Relaxed structures: Im-3m Cs(110) on Im-3m V(110)

4 cells of Cs(110) on 17 of V(110), with [1-11] along [1-1-7]; the film is strained by −0.3% and −0.3% in the plane and +0.1% along its normal. The learned potential PET-MAD placed the film on the substrate, for up to three pairs of terminations. DFT then relaxed up to 6 Å on each side of the interface, with the rest of the substrate held and the rest of the film rigid, and the same atoms of each slab alone.

The interface (Cs12V102), relaxed in r2SCAN+rVV10:
114
Lattice="-7.7394 -7.2968 0 9.4592 -4.8645 0 0 0 35.84" pbc="T T F"
V 0.003 -10.957 6.699
V 2.582 -10.957 6.699
V -3.437 -8.525 6.699
V -0.857 -8.525 6.699
V 1.722 -8.525 6.699
V 4.302 -8.525 6.699
V -4.297 -6.093 6.699
V -1.717 -6.093 6.699
V 0.862 -6.093 6.699
V 3.442 -6.093 6.699
V 6.022 -6.093 6.699
V -2.577 -3.66 6.699
V 0.003 -3.66 6.699
V 2.582 -3.66 6.699
V 5.162 -3.66 6.699
V -0.857 -1.228 6.699
V 1.722 -1.228 6.699
V -1.719 -9.738 8.665
V 0.861 -9.738 8.665
V 3.44 -9.738 8.665
V -5.159 -7.306 8.665
V -2.579 -7.306 8.665
V 0.001 -7.306 8.665
V 2.58 -7.306 8.665
V 5.16 -7.306 8.665
V -3.439 -4.874 8.665
V -0.859 -4.874 8.665
V 1.721 -4.874 8.665
V 4.3 -4.874 8.665
V 6.88 -4.874 8.665
V -1.719 -2.441 8.665
V 0.861 -2.441 8.665
V 3.44 -2.441 8.665
V 0.001 -0.009 8.665
V -0.001 -10.947 10.799
V 2.579 -10.947 10.799
V -3.441 -8.515 10.799
V -0.861 -8.515 10.799
V 1.719 -8.515 10.799
V 4.299 -8.515 10.799
V -4.3 -6.082 10.799
V -1.721 -6.082 10.799
V 0.859 -6.082 10.799
V 3.439 -6.082 10.799
V 6.019 -6.082 10.799
V -2.58 -3.65 10.799
V -0.001 -3.65 10.799
V 2.579 -3.65 10.799
V 5.159 -3.65 10.799
V -0.861 -1.218 10.799
V 1.719 -1.218 10.799
V -1.718 -9.73 12.857
V 0.861 -9.729 12.858
V 3.444 -9.732 12.858
V -7.737 -7.296 12.857
V -5.159 -7.297 12.856
V -2.577 -7.3 12.857
V 0.002 -7.298 12.857
V 2.58 -7.297 12.856
V 5.159 -7.295 12.857
V -3.438 -4.866 12.855
V -0.86 -4.863 12.858
V 1.722 -4.866 12.858
V 4.301 -4.865 12.857
V 6.881 -4.866 12.86
V -1.718 -2.434 12.857
V 0.861 -2.435 12.857
V 3.441 -2.433 12.861
V 4.301 -8.515 14.95
V -1.716 -6.078 14.95
V 6.023 -6.075 14.949
V 0.002 -10.948 14.951
V 2.589 -10.95 14.954
V -3.438 -8.52 14.951
V -0.854 -8.517 14.963
V 1.726 -8.509 14.955
V -4.298 -6.081 14.959
V 0.86 -6.087 14.954
V 3.441 -6.079 14.964
V -2.575 -3.651 14.957
V -0.002 -3.646 14.957
V 2.586 -3.649 14.951
V 5.164 -3.65 14.961
V -0.856 -1.218 14.954
V 1.724 -1.217 14.957
V 0.871 -9.722 16.924
V -2.571 -7.3 16.918
V 5.158 -7.289 16.918
V 1.714 -4.874 16.919
V -1.712 -9.74 16.978
V 3.461 -9.732 16.979
V -5.163 -7.291 16.98
V 0.015 -7.296 16.999
V 2.576 -7.298 17.005
V -3.435 -4.867 16.989
V -0.878 -4.863 16.984
V 4.304 -4.861 16.986
V 6.882 -4.867 16.988
V -1.707 -2.442 16.971
V 0.861 -2.425 16.968
V 3.445 -2.433 16.984
V 0.007 -0.006 16.961
Cs 1.468 -10.444 20.386
Cs -2.871 -7.69 20.383
Cs 5.648 -7.132 20.382
Cs 1.278 -4.284 20.385
Cs 0.639 -7.484 24.849
Cs -4.09 -5.051 24.849
Cs 4.509 -3.835 24.849
Cs -0.22 -1.403 24.849
Cs 1.071 -10.525 29.204
Cs -3.659 -8.093 29.204
Cs 4.94 -6.877 29.204
Cs 0.211 -4.445 29.204

The strained slab of Im-3m Cs(110) alone (Cs12), relaxed in r2SCAN+rVV10:
12
Lattice="-7.7394 -7.2968 0 9.4592 -4.8645 0 0 0 22.4" pbc="T T F"
Cs 1.003 -10.526 6.841
Cs -3.727 -8.094 6.841
Cs 4.873 -6.878 6.841
Cs 0.143 -4.445 6.841
Cs 0.573 -7.486 11.203
Cs -4.157 -5.053 11.203
Cs 4.443 -3.837 11.203
Cs -0.287 -1.405 11.203
Cs 1.004 -10.527 15.559
Cs -3.725 -8.095 15.559
Cs 4.874 -6.879 15.559
Cs 0.144 -4.447 15.559
